Relaxed point defects in AlCuO2 (P63/mmc)

Each is one defect in a periodic cell, named by the atoms that it adds and removes. Nearby atoms may have rearranged, and its site needn't be the most stable one. Unless it was free, the lattice is the bulk crystal's, which may come from another functional.

Cu in place of one O atom (Al24Cu25O47, charge +3), loosely relaxed in r2SCAN:
96
Lattice="8.5348 4.9276 0 0 9.8551 0 0 0 11.2951" pbc="T T T"
Al 5.681 4.947 0.005
Al 8.519 9.859 0.004
O 2.813 1.667 0.947
O 1.424 4.091 0.944
O 7.14 4.126 0.927
O 5.693 6.606 0.95
O 7.067 9.054 0.935
O 5.673 11.52 0.945
O 4.269 4.123 0.959
O 2.83 6.577 0.957
O 1.386 9.072 0.971
O 4.238 9.057 0.952
O 8.525 11.499 0.953
Cu 0.67 0.859 2.045
Cu 2.885 1.689 2.82
Cu 1.432 4.062 2.802
Cu 4.272 4.112 2.814
Cu 7.194 4.177 2.793
Cu 2.858 6.523 2.818
Cu 0 6.561 2.814
Cu 5.685 6.586 2.812
Cu 4.246 9.042 2.814
Cu 6.928 9.302 2.789
Cu 5.667 11.551 2.805
Cu 1.546 8.728 2.868
Cu 8.06 7.351 3.125
O 7.13 13.967 4.65
O 1.417 4.081 4.661
O 4.275 4.098 4.656
O 2.854 6.549 4.666
O 0.007 6.551 4.661
O 5.709 6.563 4.672
O 1.439 9.003 4.694
O 4.272 9.021 4.664
O 7.123 9.014 4.651
O 2.846 11.486 4.668
O 5.694 11.49 4.651
O 0.009 1.629 4.756
Al 0.007 4.917 5.644
Al 2.852 4.914 5.633
Al 5.701 4.915 5.637
Al 4.271 7.377 5.634
Al 2.853 9.84 5.646
Al 5.688 9.847 5.633
Al 4.275 12.307 5.631
Al 7.118 12.308 5.617
Al 1.433 2.447 5.671
Al 1.432 7.369 5.652
Al 7.112 7.368 5.729
Al 0.009 9.837 5.652
O 0.002 3.292 6.638
O 2.857 3.277 6.585
O 1.43 5.728 6.593
O 4.276 5.735 6.59
O 7.107 5.719 6.637
O -0.001 8.19 6.583
O 2.859 8.191 6.603
O 5.689 8.209 6.592
O 1.439 10.654 6.622
O 4.275 10.669 6.589
O 7.112 10.662 6.582
O 5.701 13.128 6.58
Cu 2.875 3.308 8.428
Cu 5.708 3.3 8.441
Cu 1.421 5.721 8.449
Cu 4.283 5.759 8.45
Cu 5.636 8.243 8.433
Cu 4.249 10.694 8.444
Cu 7.105 10.658 8.441
Cu 8.526 13.083 8.421
Cu 1.408 0.833 8.481
Cu 7.125 5.771 8.495
Cu 2.827 8.209 8.457
Cu 8.526 8.178 8.506
O 2.899 3.331 10.288
O 5.713 3.319 10.317
O 1.412 5.716 10.322
O 4.28 5.781 10.326
O 2.792 8.233 10.332
O 5.6 8.265 10.288
O 4.227 10.714 10.317
O 7.097 10.661 10.312
O 8.532 13.059 10.278
O 1.354 0.862 10.388
O 7.154 5.815 10.398
O 8.513 8.136 10.426
Al 8.503 14.646 11.092
Al 1.535 2.55 11.171
Al 6.957 7.489 11.189
Al 4.293 2.499 11.263
Al 2.862 4.956 11.274
Al 1.412 7.349 11.265
Al 4.22 7.417 11.282
Al 2.842 9.866 11.279
Al 5.644 9.895 11.26
Al 7.095 12.293 11.274

Cu in place of one O atom (Al24Cu25O47, charge -1), loosely relaxed in r2SCAN:
96
Lattice="8.5348 4.9276 0 0 9.8551 0 0 0 11.2951" pbc="T T T"
Al 7.156 7.361 0.044
O 1.452 4.099 0.912
O 4.282 4.08 0.937
O 2.865 6.544 0.934
O 5.679 6.539 0.937
O 0.024 6.561 0.932
O 1.469 8.988 0.92
O 4.29 9.014 0.936
O 7.112 9.078 0.907
O 2.889 11.468 0.92
O 5.706 11.488 0.93
O 7.128 13.93 0.919
Cu 0.226 1.41 1.667
Cu 2.709 1.652 2.793
Cu 1.319 3.944 2.796
Cu 4.255 4.11 2.799
Cu 7.231 4.318 2.795
Cu 0.011 6.568 2.796
Cu 2.864 6.553 2.795
Cu 5.713 6.561 2.824
Cu 4.276 9.028 2.799
Cu 1.379 9.102 2.792
Cu 7.014 9.265 2.788
Cu 5.67 11.5 2.792
Cu 7.965 7.282 3.361
O 2.821 1.647 4.679
O 1.399 4.094 4.703
O 4.253 4.109 4.666
O 7.111 4.133 4.688
O 2.837 6.57 4.657
O 5.684 6.578 4.726
O 1.41 9.042 4.674
O 4.267 9.032 4.667
O 7.097 9.046 4.714
O 5.676 11.507 4.654
O 8.526 11.503 4.66
O 8.527 6.56 4.994
Al 4.253 2.461 5.611
Al 2.825 4.927 5.615
Al 5.672 4.924 5.636
Al 1.418 7.396 5.609
Al 4.256 7.388 5.631
Al 2.843 9.854 5.615
Al 5.681 9.864 5.634
Al 8.527 9.87 5.643
Al 7.1 12.333 5.604
Al 1.422 2.463 5.712
Al 8.528 14.771 5.699
Al 7.092 7.381 5.814
O 2.85 3.29 6.599
O 5.67 3.273 6.577
O 4.234 5.741 6.59
O 1.419 5.769 6.584
O 2.844 8.203 6.576
O 5.658 8.229 6.636
O 1.482 10.633 6.639
O 4.272 10.678 6.578
O 7.098 10.707 6.585
O 8.531 13.126 6.59
O 7.038 5.703 6.683
O 8.52 8.288 6.679
Cu 2.878 3.286 8.448
Cu 4.254 5.726 8.449
Cu 1.437 5.754 8.444
Cu 0.009 8.169 8.441
Cu 2.861 8.191 8.441
Cu 1.532 10.61 8.449
Cu 4.283 10.665 8.441
Cu 7.118 10.702 8.442
Cu 5.688 13.121 8.442
Cu 7.027 5.704 8.501
Cu 5.673 8.21 8.492
Cu 8.521 8.279 8.504
O 0.012 3.27 10.332
O 2.876 3.263 10.3
O 1.444 5.733 10.305
O 4.279 5.72 10.309
O 7.114 5.729 10.322
O 0.026 8.177 10.294
O 2.878 8.18 10.305
O 5.714 8.185 10.335
O 1.488 10.63 10.265
O 4.298 10.653 10.304
O 7.136 10.68 10.296
O 5.706 13.121 10.305
Al 1.45 2.435 11.211
Al 0.029 9.821 11.167
Al 0.021 4.916 11.281
Al 2.864 4.905 11.278
Al 5.705 4.904 11.289
Al 1.453 7.363 11.273
Al 4.291 7.365 11.276
Al 2.879 9.825 11.275
Al 5.711 9.842 11.256
Al 4.293 12.299 11.273
Al 7.13 12.302 11.28

Cu in place of one O atom (Al24Cu25O47, charge -3), loosely relaxed in r2SCAN:
96
Lattice="8.5348 4.9276 0 0 9.8551 0 0 0 11.2951" pbc="T T T"
Al 1.44 2.387 0.055
Al 7.091 7.313 0.062
O 1.447 4.133 0.897
O 4.258 4.055 0.924
O 2.83 6.523 0.914
O 5.581 6.5 0.885
O 1.448 8.938 0.904
O 4.271 8.983 0.927
O 7.08 9.066 0.898
O 2.944 11.428 0.882
O 5.699 11.456 0.921
O 8.533 11.46 0.92
O 7.084 13.868 0.911
Cu 0.003 1.379 1.679
Cu 2.201 1.728 2.786
Cu 4.234 4.084 2.79
Cu 1.535 4.204 2.797
Cu 7.178 4.242 2.784
Cu 0.017 6.554 2.793
Cu 2.781 6.554 2.784
Cu 6.321 6.667 2.78
Cu 4.3 9.004 2.792
Cu 7.003 9.14 2.8
Cu 1.357 9.172 2.784
Cu 5.732 11.481 2.785
Cu 8.53 7.505 3.385
O 2.848 1.664 4.741
O 1.418 4.149 4.743
O 4.258 4.123 4.663
O 7.125 4.133 4.684
O 0.003 6.594 4.67
O 2.844 6.589 4.655
O 5.691 6.593 4.737
O 1.414 9.06 4.688
O 4.28 9.051 4.662
O 7.118 9.079 4.75
O 5.694 11.52 4.651
O 8.533 6.571 5.024
Al 4.26 2.474 5.604
Al 2.842 4.953 5.631
Al 5.682 4.952 5.609
Al 1.432 7.422 5.604
Al 4.277 7.403 5.606
Al 2.855 9.879 5.61
Al 5.694 9.88 5.633
Al 7.107 12.348 5.603
Al 0.002 0.004 5.707
Al 1.448 2.464 5.745
Al 0.001 4.966 5.67
Al 7.087 7.394 5.746
O 2.866 3.321 6.623
O 5.677 3.292 6.567
O 1.429 5.808 6.593
O 4.239 5.76 6.581
O 0 8.213 6.591
O 2.862 8.22 6.566
O 5.67 8.245 6.623
O 4.297 10.687 6.577
O 7.108 10.737 6.592
O 0.002 3.375 6.695
O 7.046 5.701 6.674
O 1.493 10.631 6.675
Cu 4.24 5.716 8.435
Cu 1.436 5.77 8.442
Cu 2.874 8.193 8.434
Cu 4.318 10.64 8.436
Cu 7.089 10.703 8.443
Cu 5.672 13.115 8.434
Cu 8.527 13.099 8.44
Cu 0.002 3.319 8.528
Cu 2.858 3.283 8.472
Cu 6.998 5.67 8.486
Cu 5.666 8.219 8.475
Cu 1.523 10.611 8.487
O 2.842 3.24 10.311
O 1.409 5.72 10.286
O 4.235 5.687 10.281
O 7.081 5.679 10.3
O 2.851 8.165 10.296
O 5.691 8.164 10.316
O 1.448 10.612 10.299
O 4.295 10.619 10.288
O 7.121 10.652 10.29
O 5.678 13.092 10.297
O 8.531 13.082 10.288
O 0 3.215 10.368
Al 8.533 14.728 11.189
Al 2.842 4.884 11.251
Al 5.67 4.886 11.288
Al 1.425 7.34 11.264
Al 4.256 7.341 11.265
Al 2.858 9.811 11.29
Al 5.688 9.811 11.253
Al 8.53 9.807 11.278
Al 4.273 12.268 11.267
Al 7.107 12.267 11.268

Cu in place of one O atom (Al24Cu25O47, charge +2, atomic moments summing to 0.8 μB), relaxed in r2SCAN:
96
Lattice="8.5348 4.9276 0 0 9.8551 0 0 0 11.2951" pbc="T T T"
Al 5.685 4.932 0.005
Al 8.528 9.852 0.007
O 2.843 1.648 0.942
O -0.001 6.568 0.949
O 4.251 9.042 0.948
O 5.679 11.508 0.944
O 7.135 13.957 0.922
O 1.436 4.099 0.951
O 4.272 4.109 0.953
O 2.838 6.569 0.953
O 5.685 6.585 0.961
O 1.413 9.04 0.955
O 7.077 9.06 0.952
Cu 0.66 0.889 1.923
Cu 2.885 1.672 2.818
Cu 1.431 4.076 2.811
Cu 4.269 4.11 2.812
Cu 7.18 4.166 2.794
Cu 2.852 6.533 2.815
Cu 0.001 6.569 2.811
Cu 5.669 6.575 2.825
Cu 4.251 9.04 2.812
Cu 6.95 9.29 2.811
Cu 5.668 11.546 2.805
Cu 1.53 8.78 2.855
Cu 8.072 7.295 3.058
O 2.839 1.641 4.67
O 1.41 4.095 4.672
O 4.267 4.107 4.66
O 7.12 4.122 4.655
O 0.001 6.563 4.663
O 2.845 6.561 4.668
O 5.696 6.572 4.683
O 1.431 9.02 4.687
O 4.267 9.031 4.667
O 7.111 9.033 4.671
O 5.687 11.501 4.656
O 8.526 6.581 4.759
Al -0.001 0 5.645
Al 4.266 2.463 5.631
Al 2.844 4.923 5.635
Al 5.691 4.925 5.64
Al 1.423 7.384 5.647
Al 4.265 7.388 5.638
Al 2.846 9.852 5.642
Al 5.683 9.858 5.64
Al 8.534 9.856 5.649
Al 7.112 12.321 5.62
Al 1.421 2.459 5.667
Al 7.106 7.384 5.72
O 2.848 3.285 6.588
O 1.424 5.744 6.593
O 4.265 5.744 6.592
O 7.098 5.731 6.635
O 2.85 8.204 6.596
O 5.681 8.218 6.6
O 8.531 8.232 6.642
O 1.432 10.665 6.613
O 4.269 10.679 6.588
O 7.107 10.68 6.587
O 5.692 13.137 6.58
O 8.53 13.134 6.581
Cu 2.866 3.302 8.436
Cu 5.703 3.297 8.441
Cu 5.66 8.229 8.448
Cu 4.256 10.688 8.443
Cu 7.107 10.668 8.446
Cu 8.529 13.091 8.422
Cu 1.413 0.833 8.47
Cu 1.42 5.724 8.451
Cu 4.274 5.753 8.453
Cu 7.112 5.776 8.493
Cu 2.835 8.208 8.451
Cu 8.521 8.185 8.511
O 2.883 3.308 10.3
O 5.709 3.304 10.313
O 1.418 5.714 10.321
O 4.282 5.762 10.327
O 0.003 8.136 10.28
O 2.816 8.217 10.323
O 5.64 8.238 10.31
O 4.246 10.693 10.311
O 7.108 10.656 10.317
O 1.376 0.842 10.367
O 7.147 5.8 10.39
O 8.519 8.138 10.425
Al 8.505 14.659 11.099
Al 1.511 2.521 11.215
Al 4.292 2.481 11.261
Al 2.862 4.941 11.275
Al 1.424 7.348 11.263
Al 4.239 7.4 11.28
Al 7.002 7.457 11.254
Al 2.856 9.851 11.267
Al 5.662 9.878 11.263
Al 7.1 12.289 11.274

Cu in place of one O atom (Al24Cu25O47, charge -2, atomic moments summing to 0.7 μB), loosely relaxed in r2SCAN:
96
Lattice="8.5348 4.9276 0 0 9.8551 0 0 0 11.2951" pbc="T T T"
Al 1.427 2.404 0.005
Al 7.109 7.331 0.016
O 1.447 4.121 0.9
O 4.263 4.066 0.93
O 0 6.54 0.926
O 2.841 6.53 0.922
O 5.637 6.518 0.91
O 1.444 8.956 0.91
O 4.271 8.994 0.933
O 7.084 9.056 0.9
O 2.893 11.448 0.907
O 5.691 11.464 0.926
O 7.093 13.888 0.917
Cu 0.009 1.371 1.679
Cu 2.339 1.706 2.802
Cu 4.241 4.09 2.794
Cu 1.536 4.208 2.792
Cu 7.181 4.203 2.789
Cu 0.01 6.556 2.796
Cu 2.807 6.556 2.787
Cu 6.195 6.643 2.801
Cu 4.292 9.019 2.795
Cu 1.36 9.136 2.788
Cu 7.001 9.143 2.795
Cu 5.713 11.477 2.788
Cu 8.533 7.515 3.385
O 2.828 1.661 4.726
O 1.416 4.132 4.726
O 4.257 4.118 4.663
O 7.12 4.127 4.68
O 2.845 6.583 4.653
O 5.704 6.589 4.724
O 4.275 9.045 4.662
O 1.412 9.053 4.684
O 7.113 9.064 4.733
O 5.687 11.513 4.651
O 8.534 11.514 4.668
O 8.532 6.565 5.008
Al 4.258 2.47 5.606
Al 2.841 4.946 5.63
Al 5.681 4.941 5.616
Al 1.43 7.412 5.607
Al 4.273 7.397 5.607
Al 2.851 9.868 5.615
Al 5.69 9.875 5.632
Al 7.103 12.339 5.607
Al -0.001 9.852 5.701
Al 8.533 9.887 5.66
Al 1.44 2.46 5.756
Al 7.092 7.389 5.756
O 2.864 3.313 6.619
O 5.676 3.286 6.572
O 1.428 5.793 6.59
O 4.245 5.757 6.582
O 2.857 8.213 6.571
O 5.668 8.238 6.619
O 4.286 10.685 6.579
O 7.105 10.722 6.591
O 8.533 13.134 6.588
O 0 3.369 6.684
O 7.047 5.7 6.669
O 1.487 10.628 6.668
Cu 4.249 5.727 8.441
Cu 1.432 5.768 8.443
Cu 2.869 8.191 8.439
Cu 4.295 10.652 8.441
Cu 7.095 10.697 8.444
Cu 5.672 13.116 8.439
Cu 8.528 13.096 8.439
Cu 2.868 3.284 8.467
Cu 7.008 5.673 8.481
Cu 5.66 8.215 8.471
Cu 8.533 8.26 8.514
Cu 1.519 10.607 8.478
O 0 3.237 10.349
O 2.846 3.246 10.309
O 1.417 5.726 10.293
O 4.251 5.702 10.299
O 7.085 5.69 10.295
O 2.856 8.171 10.303
O 5.69 8.171 10.315
O 1.451 10.619 10.291
O 4.282 10.633 10.302
O 7.117 10.657 10.296
O 5.679 13.099 10.304
O 8.533 13.086 10.289
Al 0.002 9.802 11.174
Al 2.845 4.89 11.255
Al 5.679 4.891 11.289
Al 1.429 7.348 11.267
Al 4.269 7.35 11.278
Al 2.855 9.817 11.289
Al 5.688 9.819 11.256
Al 8.533 9.82 11.283
Al 4.265 12.278 11.277
Al 7.106 12.277 11.27

Cu in place of one Al atom (Al23Cu25O48, charge -2), relaxed in r2SCAN:
96
Lattice="8.5348 4.9276 0 0 9.8551 0 0 0 11.2951" pbc="T T T"
Al 1.416 2.452 -0.001
Al 4.268 2.464 0
Al -0.001 4.927 0.001
Al 2.844 4.928 0
Al 5.704 4.926 0.003
Cu 8.533 4.931 -0.001
Al 4.266 7.392 0
Al 7.119 7.379 0.002
Al 5.688 9.856 0
Al 7.118 12.331 0.001
O 2.858 1.651 0.974
O 0.001 1.842 1.027
O 1.433 4.13 0.956
O 4.241 4.106 0.958
O 2.857 6.552 0.955
O 5.676 6.577 0.977
O 1.587 8.939 1.023
O 4.289 9.031 0.955
O 7.1 9.055 0.957
O 5.674 11.476 0.957
O 8.533 11.482 0.975
O 6.939 13.86 1.03
Cu 2.847 1.647 2.823
Cu 0.002 1.726 2.838
Cu 1.42 4.106 2.812
Cu 4.27 4.106 2.815
Cu 2.843 6.574 2.812
Cu 5.688 6.571 2.826
Cu 1.488 8.996 2.835
Cu 4.264 9.033 2.811
Cu 7.115 9.031 2.814
Cu 5.689 11.499 2.813
Cu 8.531 11.494 2.824
Cu 7.041 13.917 2.839
O -0.001 1.644 4.699
O 2.847 1.645 4.689
O 1.423 4.108 4.688
O 4.267 4.108 4.691
O 7.111 4.107 4.7
O -0.001 6.568 4.691
O 2.846 6.569 4.687
O 5.687 6.572 4.692
O 1.421 9.034 4.697
O 4.269 9.033 4.687
O 7.111 9.034 4.69
O 5.69 11.497 4.69
Al 0 0.001 5.647
Al 1.424 2.465 5.647
Al 4.267 2.463 5.647
Al 0.001 4.928 5.648
Al 2.844 4.928 5.647
Al 5.69 4.929 5.649
Al 1.423 7.39 5.646
Al 4.268 7.391 5.648
Al 7.111 7.391 5.649
Al 2.846 9.856 5.645
Al 5.69 9.855 5.647
Al 7.112 12.318 5.648
O 0.001 3.288 6.604
O 2.846 3.286 6.606
O 5.688 3.283 6.604
O 1.424 5.749 6.607
O 4.266 5.749 6.608
O 7.114 5.749 6.6
O 0.002 8.213 6.596
O 2.848 8.212 6.601
O 5.689 8.214 6.608
O 1.423 10.676 6.595
O 4.269 10.675 6.605
O 7.112 10.675 6.607
Cu 1.497 0.865 8.456
Cu 0.003 3.288 8.471
Cu 2.845 3.284 8.482
Cu 4.272 5.75 8.484
Cu 1.421 5.751 8.482
Cu 7.043 5.787 8.462
Cu 2.847 8.213 8.468
Cu 5.691 8.208 8.484
Cu 4.263 10.677 8.481
Cu 7.113 10.675 8.483
Cu 5.687 13.137 8.472
Cu 8.533 13.058 8.458
O 1.595 0.923 10.265
O 0 3.3 10.32
O 2.86 3.307 10.339
O 5.676 3.277 10.32
O 1.433 5.728 10.339
O 4.244 5.752 10.34
O 6.946 5.844 10.273
O 2.857 8.206 10.317
O 5.676 8.232 10.34
O 4.291 10.678 10.338
O 7.102 10.652 10.34
O 8.531 12.941 10.268
Al 1.413 7.405 11.293
Al 2.829 9.856 11.293

Cu in place of one Al atom (Al23Cu25O48, charge -1, atomic moments summing to 1 μB), relaxed in r2SCAN:
96
Lattice="8.5348 4.9276 0 0 9.8551 0 0 0 11.2951" pbc="T T T"
Cu -0.001 0 0
Al 1.413 2.454 0.005
Al 4.267 2.464 0
Al -0.001 4.927 0
Al 2.842 4.922 0
Al 1.43 7.394 0.024
Al 4.267 7.392 0
Al 2.844 9.845 0.03
Al 5.692 9.86 0
O 2.854 1.653 0.979
O 1.426 4.111 0.959
O 4.263 4.104 0.951
O 7.033 4.074 0.969
O 2.862 6.54 0.962
O 5.679 6.575 0.962
O 8.52 6.68 0.985
O 1.612 8.922 1.048
O 4.301 9.035 0.964
O 7.109 9.044 0.952
O 5.69 11.496 0.956
O 8.53 11.484 0.976
Cu 2.849 1.646 2.833
Cu 0 1.673 2.821
Cu 1.422 4.105 2.819
Cu 4.27 4.106 2.81
Cu 7.095 4.097 2.81
Cu 0 6.565 2.83
Cu 2.85 6.561 2.822
Cu 5.682 6.575 2.816
Cu 4.278 9.035 2.823
Cu 7.113 9.034 2.811
Cu 5.692 11.501 2.816
Cu 1.483 9 2.854
O 0.005 1.641 4.685
O 1.424 4.106 4.69
O 4.266 4.105 4.684
O 0.003 6.57 4.695
O 2.84 6.573 4.692
O 5.684 6.575 4.681
O 1.422 9.035 4.707
O 4.263 9.037 4.694
O 7.112 9.035 4.685
O 2.845 11.496 4.698
O 5.69 11.497 4.688
O 7.116 13.959 4.679
Al 0 0 5.648
Al 4.267 2.463 5.648
Al 0 4.929 5.648
Al 2.846 4.93 5.648
Al 5.693 4.929 5.634
Al 4.267 7.391 5.648
Al 7.113 7.389 5.637
Al 5.689 9.855 5.648
Al 7.114 12.32 5.645
Al 1.421 2.462 5.65
Al 1.421 7.394 5.659
Al 2.842 9.855 5.661
O 1.418 0.824 6.617
O 2.845 3.287 6.607
O 5.69 3.288 6.596
O 1.423 5.747 6.612
O 4.272 5.746 6.602
O 7.113 5.747 6.589
O 2.85 8.209 6.614
O 5.694 8.211 6.602
O 8.532 8.214 6.599
O 4.269 10.677 6.613
O 7.111 10.676 6.606
O 8.53 13.142 6.61
Cu 7.051 5.784 8.441
Cu 1.439 0.831 8.485
Cu 0 3.29 8.464
Cu 2.842 3.282 8.478
Cu 5.686 3.283 8.462
Cu 1.421 5.749 8.485
Cu 4.256 5.748 8.472
Cu -0.001 8.183 8.475
Cu 2.853 8.208 8.479
Cu 5.684 8.222 8.473
Cu 4.264 10.677 8.486
Cu 7.112 10.677 8.477
O 6.921 5.862 10.247
O 0.004 3.298 10.318
O 2.843 3.286 10.338
O 1.425 5.739 10.344
O 4.232 5.749 10.332
O 0.014 8.103 10.31
O 2.855 8.208 10.333
O 5.672 8.243 10.332
O 1.5 10.708 10.327
O 4.272 10.679 10.346
O 7.108 10.672 10.337
O 5.68 13.13 10.316
Al 5.69 4.938 11.266
Al 7.103 7.389 11.271
Al 7.121 12.33 11.29

Al in place of one O atom (Al25Cu24O47, charge +1), relaxed in r2SCAN:
96
Lattice="8.5348 4.9276 0 0 9.8551 0 0 0 11.2951" pbc="T T T"
Al 4.268 2.464 0.001
Al 5.687 4.924 0.004
Al 1.432 7.396 0.001
Al 4.272 7.392 0.001
Al 0.002 9.838 0
Al 2.853 9.852 0.002
Al 7.108 12.323 0.003
O 2.805 1.661 0.906
O 5.73 6.586 0.913
O 1.347 4.049 0.951
O 4.251 4.108 0.956
O 7.11 4.112 0.967
O 0.002 6.561 0.958
O 2.851 6.559 0.965
O 1.431 9.038 0.965
O 4.288 9.036 0.958
O 7.192 8.981 0.957
O 5.687 11.487 0.965
Al 0.023 2.699 1.804
Cu 2.648 1.678 2.793
Cu 4.262 4.124 2.82
Cu 0.001 6.574 2.825
Cu 2.861 6.581 2.825
Cu 5.859 6.591 2.797
Cu 1.493 8.955 2.832
Cu 4.277 9.051 2.82
Cu 5.669 11.494 2.825
Cu 7.047 13.894 2.837
Cu 1.562 4.235 2.866
Cu 6.992 9.149 2.862
Cu 0.021 0.956 3.108
O 2.823 1.664 4.672
O 4.266 4.132 4.673
O 7.114 4.124 4.698
O 1.433 4.151 4.711
O 2.845 6.596 4.676
O 5.703 6.59 4.672
O 1.414 9.052 4.694
O 4.264 9.059 4.671
O 7.096 9.075 4.706
O 5.683 11.522 4.675
O 8.532 11.528 4.683
O 8.528 6.571 4.89
Al 4.257 2.484 5.625
Al 5.681 4.948 5.644
Al 4.272 7.412 5.626
Al 2.848 9.877 5.64
Al 8.533 9.892 5.645
Al 1.419 2.485 5.67
Al 2.845 4.955 5.655
Al 1.425 7.416 5.653
Al 7.109 7.411 5.672
Al 5.685 9.883 5.652
Al 7.104 12.342 5.653
Al 8.531 4.949 5.754
O 2.851 3.306 6.596
O 5.676 3.299 6.602
O 1.426 5.79 6.609
O 4.261 5.774 6.595
O 2.855 8.229 6.601
O 5.68 8.235 6.596
O 8.531 8.28 6.601
O 1.469 10.672 6.645
O 4.268 10.7 6.593
O 7.105 10.714 6.608
O 8.533 13.151 6.629
O 7.059 5.744 6.65
Cu 2.886 3.33 8.435
Cu 0 3.408 8.405
Cu 5.652 8.254 8.437
Cu 5.68 3.287 8.467
Cu 7.072 5.683 8.471
Cu 1.44 5.78 8.463
Cu 4.275 5.771 8.455
Cu 2.855 8.217 8.465
Cu 1.455 10.612 8.465
Cu 4.262 10.697 8.453
Cu 7.095 10.706 8.462
Cu 8.532 13.125 8.489
O 0.002 3.347 10.224
O 2.867 3.32 10.294
O 5.688 3.285 10.342
O 7.134 5.71 10.316
O 1.442 5.752 10.338
O 4.283 5.759 10.327
O 2.853 8.212 10.34
O 5.677 8.245 10.299
O 1.405 10.636 10.311
O 4.258 10.685 10.325
O 7.097 10.679 10.338
O 0.002 8.197 10.35
Al 1.45 2.449 11.044
Al 7.093 7.376 11.061
Al 0.002 4.974 11.222
Al 2.867 4.942 11.272
Al 5.673 9.869 11.273

Al in place of one O atom (Al25Cu24O47, charge +3), loosely relaxed in r2SCAN:
96
Lattice="8.5348 4.9276 0 0 9.8551 0 0 0 11.2951" pbc="T T T"
Al 5.678 4.94 0.011
Al 8.516 9.854 0.012
O 1.422 4.077 0.936
O 4.226 9.056 0.945
O 7.135 13.973 0.933
O 2.739 1.598 1.004
O 4.262 4.097 0.962
O 2.82 6.575 0.964
O 5.668 6.588 0.966
O 7.082 9.038 0.968
O 1.404 9.118 0.999
O 5.667 11.513 0.961
O 8.534 11.501 0.964
Al 1.331 0.849 1.982
Cu 1.393 4.056 2.808
Cu 4.294 4.146 2.823
Cu 7.145 4.16 2.806
Cu 2.85 6.496 2.826
Cu 5.627 6.592 2.826
Cu 8.114 6.822 2.802
Cu 4.232 9.056 2.812
Cu 7.058 9.081 2.827
Cu 5.741 11.531 2.823
Cu 8.508 11.452 2.826
Cu 1.468 8.582 2.911
Cu 3.23 11.684 2.904
O 2.843 1.66 4.695
O 1.401 4.112 4.662
O 4.257 4.12 4.666
O 7.102 4.128 4.659
O 2.827 6.576 4.669
O 5.672 6.586 4.67
O 8.497 6.597 4.695
O 1.411 9.034 4.695
O 4.247 9.05 4.663
O 7.093 9.047 4.671
O 5.677 11.515 4.666
O 8.522 11.505 4.669
Al 1.394 2.48 5.639
Al 2.828 4.934 5.638
Al 5.677 4.943 5.644
Al 8.51 4.951 5.637
Al 4.252 7.402 5.641
Al 5.676 9.87 5.641
Al 8.519 9.863 5.647
Al 7.1 12.335 5.635
Al 4.26 2.483 5.668
Al 1.406 7.394 5.672
Al 7.096 7.405 5.668
Al 2.835 9.865 5.652
O 1.407 0.834 6.592
O 2.829 3.301 6.593
O 5.682 3.301 6.593
O 1.408 5.753 6.597
O 4.251 5.759 6.597
O 7.087 5.759 6.616
O 2.836 8.218 6.598
O 5.669 8.229 6.592
O 8.517 8.234 6.62
O 4.261 10.688 6.598
O 7.098 10.691 6.597
O 8.515 13.152 6.59
Cu 2.866 3.307 8.436
Cu 5.708 3.314 8.446
Cu 2.818 8.2 8.445
Cu 5.65 8.238 8.442
Cu 4.262 10.705 8.446
Cu 8.526 13.106 8.432
Cu 1.381 0.845 8.45
Cu 1.407 5.723 8.452
Cu 4.26 5.76 8.458
Cu 7.1 5.798 8.475
Cu 8.49 8.197 8.481
Cu 7.097 10.677 8.458
O 2.896 3.292 10.31
O 5.722 3.315 10.318
O 1.41 5.706 10.325
O 4.267 5.761 10.338
O 0.014 8.153 10.304
O 2.794 8.205 10.323
O 5.618 8.251 10.313
O 4.242 10.722 10.326
O 7.099 10.665 10.338
O 1.364 0.848 10.369
O 7.131 5.813 10.385
O 8.489 8.156 10.391
Al 1.473 2.561 11.128
Al 8.467 14.68 11.111
Al 4.323 2.504 11.239
Al 6.983 7.463 11.242
Al 2.879 9.83 11.171
Al 2.853 4.941 11.288
Al 1.413 7.33 11.253
Al 4.232 7.398 11.287
Al 5.665 9.877 11.288
Al 7.104 12.299 11.287
